Relaxed structures from a DFT study of the aqueous equilibrium [Hg(H2O)6]²⁺ + C3H4N2 ⇌ [Hg(C3H4N2)(H2O)5]²⁺ + H2O; ligand, in any protonation state: imidazole

They can include metastable forms and fragments. Learned potentials proposed many of the starting structures.

A dissolved species (3 C, 14 H, 1 Hg, 2 N and 5 O atoms, charge +2, singlet), relaxed in B3LYP-D4 in a continuum of water:
25
pbc="F F F"
Hg 0.193 0.054 0.74
C -0.666 0.321 -3.468
C -0.253 0.854 -2.275
N -0.33 -0.139 -1.315
C -0.776 -1.246 -1.905
N -0.986 -0.993 -3.206
H -0.759 0.754 -4.46
H 0.086 1.859 -2.039
H -0.949 -2.206 -1.425
O 1.548 2.233 0.44
O -1.233 -1.925 1.601
O -1.611 1.654 1.714
O 2.213 -1.521 0.891
O 0.777 0.37 2.898
H -1.331 -1.671 -3.885
H 2.106 2.158 -0.351
H 2.176 2.312 1.176
H -1.779 -1.609 2.339
H -0.636 -2.576 2.004
H -2.493 1.306 1.504
H -1.561 2.495 1.233
H 3.009 -1 1.089
H 2.374 -1.883 0.005
H 0.825 -0.473 3.382
H 0.054 0.871 3.315

A dissolved species (3 C, 10 H, 1 Hg, 2 N and 3 O atoms, charge +2, singlet), relaxed in B3LYP-D4 in a continuum of water:
19
pbc="F F F"
Hg 0.638 -0.842 -0.176
C 0.068 3.355 0.253
C 0.853 2.234 0.285
N 0.054 1.153 -0.053
C -1.181 1.604 -0.284
N -1.193 2.931 -0.104
H 0.294 4.399 0.45
H 1.908 2.122 0.519
H -2.042 1.005 -0.57
O -1.264 -2.119 -1.11
O 1.958 -2.549 -0.567
O 0.194 -2.148 1.881
H -0.577 -1.778 2.341
H -1.06 -3.068 -1.12
H 1.467 -3.391 -0.545
H -2.014 3.526 -0.217
H 0.928 -2.046 2.509
H 2.37 -2.504 -1.449
H -1.401 -1.886 -2.043

A dissolved species (3 C, 8 H, 1 Hg, 2 N and 2 O atoms, charge +2, singlet), relaxed in B3LYP-D4 in a continuum of water:
16
pbc="F F F"
Hg -1.119 -0.929 -0.079
C 0.859 2.489 1.403
C -0.196 1.619 1.39
N 0.071 0.659 0.424
C 1.254 0.938 -0.134
N 1.743 2.039 0.445
H 1.054 3.375 2.001
H -1.105 1.605 1.984
H 1.743 0.372 -0.923
O -2.627 -2.386 -0.358
O 0.008 -2.236 -1.894
H 0.205 -1.654 -2.647
H -2.271 -3.236 -0.682
H 2.635 2.473 0.205
H -3.132 -2.584 0.453
H 0.877 -2.544 -1.588

A dissolved species (3 C, 6 H, 1 Hg, 2 N and 1 O atoms, charge +2, singlet), relaxed in B3LYP-D4 in a continuum of water:
13
pbc="F F F"
Hg -0.212 -1.484 -1.039
C 0.848 2.122 0.81
C 0.988 1.191 -0.181
N 0.064 0.185 0.069
C -0.618 0.496 1.179
N -0.155 1.662 1.637
H 1.368 3.057 0.996
H 1.661 1.161 -1.033
H -1.41 -0.092 1.636
O -0.427 -3.179 -2.205
H -0.305 -4.011 -1.703
H -0.501 2.132 2.475
H -1.3 -3.241 -2.642

A dissolved species (3 C, 8 H, 1 Hg, 2 N and 2 O atoms, charge +2, singlet), relaxed in B3LYP-D4 in a continuum of water:
16
pbc="F F F"
Hg -1.125 -0.917 -0.092
C 0.885 2.474 1.41
C -0.168 1.602 1.407
N 0.073 0.666 0.411
C 1.239 0.961 -0.172
N 1.743 2.049 0.418
H 1.095 3.347 2.023
H -1.06 1.571 2.025
H 1.707 0.415 -0.989
O -2.643 -2.361 -0.383
O 0.042 -2.301 -1.82
H 0.127 -1.797 -2.646
H -2.282 -3.24 -0.609
H 2.627 2.491 0.163
H -3.216 -2.485 0.397
H 0.957 -2.475 -1.542

A dissolved species (3 C, 8 H, 1 Hg, 2 N and 2 O atoms, charge +2, singlet), relaxed in B3LYP-D4 in a continuum of water:
16
pbc="F F F"
Hg -1.11 -0.942 -0.051
C 0.829 2.519 1.382
C -0.235 1.661 1.35
N 0.071 0.654 0.446
C 1.287 0.893 -0.056
N 1.759 2.015 0.498
H 1.002 3.431 1.947
H -1.177 1.686 1.891
H 1.811 0.285 -0.79
O -2.6 -2.419 -0.309
O -0.054 -2.167 -1.966
H 0.181 -1.538 -2.668
H -2.268 -3.191 -0.807
H 2.67 2.426 0.289
H -2.959 -2.762 0.532
H 0.793 -2.551 -1.686

A dissolved species with 12 outer waters (3 C, 38 H, 1 Hg, 2 N and 17 O atoms, charge +2, singlet), relaxed in B3LYP-D4 in a continuum of water:
61
pbc="F F F"
Hg -0.085 0.392 0.26
C -1.104 0.438 -3.91
C -0.862 1.07 -2.718
N -0.633 0.097 -1.764
C -0.729 -1.09 -2.362
N -1.014 -0.913 -3.66
H -1.332 0.83 -4.898
H -0.836 2.128 -2.478
H -0.598 -2.058 -1.885
O 1.764 2.217 -0.721
O -1.602 -1.665 0.807
O -1.761 2.443 0.65
O 2.029 -1.232 -0.139
O 0.511 0.762 2.305
H -1.152 -1.675 -4.354
H 2.133 1.566 -1.36
H 2.331 2.185 0.085
H -2.183 -1.326 1.526
H -0.947 -2.276 1.201
H -2.538 2.021 0.216
H -1.352 3.092 0.028
H 2.751 -0.987 0.483
H 2.272 -0.838 -1.009
H 0.847 -0.069 2.761
H -0.275 1.117 2.814
O 2.59 0.188 -2.436
H 1.981 0.09 -3.184
H 3.5 0.177 -2.823
O -3.35 -0.306 2.407
H -4.054 -0.635 3.012
H -2.877 0.412 2.88
O -0.265 4.021 -0.999
H 0.531 3.44 -0.932
H 0.008 4.878 -0.638
O 3.803 -0.601 1.903
H 3.173 -0.949 2.575
H 4.645 -1.054 2.059
O -1.415 -2.92 -5.59
H -0.673 -3.538 -5.692
H -2.181 -3.487 -5.408
O 1.583 -1.418 3.324
H 1.431 -1.682 4.244
H 1.257 -2.16 2.752
O 0.725 -3.087 1.381
H 0.963 -4.02 1.28
H 1.21 -2.595 0.677
O -5.343 -1.233 4.086
H -5.242 -2.171 4.313
H -6.223 -1.176 3.681
O -3.845 0.807 -0.093
H -3.748 0.354 0.779
H -3.49 0.178 -0.739
O 5.122 0.174 -3.474
H 5.618 0.977 -3.246
H 5.668 -0.553 -3.136
O 2.996 2.066 1.745
H 3.468 1.206 1.784
H 2.117 1.835 2.107
O -1.723 1.804 3.235
H -1.811 2.27 2.364
H -1.784 2.479 3.928

A dissolved species with 12 outer waters (3 C, 34 H, 1 Hg, 2 N and 15 O atoms, charge +2, singlet), relaxed in B3LYP-D4 in a continuum of water:
55
pbc="F F F"
Hg 1.599 1.447 0.509
C 1.556 5.546 1.655
C 2.134 4.468 1.039
N 1.281 3.386 1.194
C 0.214 3.795 1.884
N 0.36 5.095 2.171
H 1.885 6.575 1.767
H 3.077 4.387 0.508
H -0.637 3.183 2.171
O -0.692 0.771 -0.457
O 2.448 -0.257 -0.376
O 0.521 0.462 2.615
H -0.405 0.801 2.518
H -0.768 -0.16 -0.19
H 1.86 -1.08 -0.238
H -0.315 5.654 2.692
H 0.932 0.974 3.354
H 2.483 -0.106 -1.382
H -0.592 0.72 -1.441
O 2.404 0.206 -2.932
H 2.776 -0.508 -3.471
H 1.424 0.19 -3.105
O -3.356 -1.762 -0.791
H -3.681 -0.89 -1.062
H -3.155 -1.668 0.172
O 1.746 -4.776 -0.887
H 1.06 -4.885 -1.592
H 2.596 -4.787 -1.352
O -1.747 1.149 -5.214
H -2.453 1.751 -4.927
H -2.209 0.459 -5.716
O -0.343 -4.873 -2.676
H -0.651 -3.941 -2.554
H -0.111 -4.945 -3.614
O -0.147 -2.136 2.406
H 0.122 -2.723 3.129
H 0.193 -1.232 2.635
O -2.054 1.211 2.005
H -2.431 0.302 2.031
H -1.801 1.325 1.068
O -0.285 0.177 -3.082
H -0.829 0.494 -3.841
H -0.586 -0.743 -2.871
O 1.794 1.966 4.51
H 1.58 2.904 4.383
H 1.575 1.789 5.439
O -2.753 -1.487 1.89
H -1.859 -1.833 2.135
H -3.378 -1.9 2.505
O -0.98 -2.27 -2.079
H -0.328 -2.238 -1.336
H -1.856 -2.113 -1.644
O 0.921 -2.313 -0.087
H 0.552 -2.36 0.83
H 1.307 -3.201 -0.298
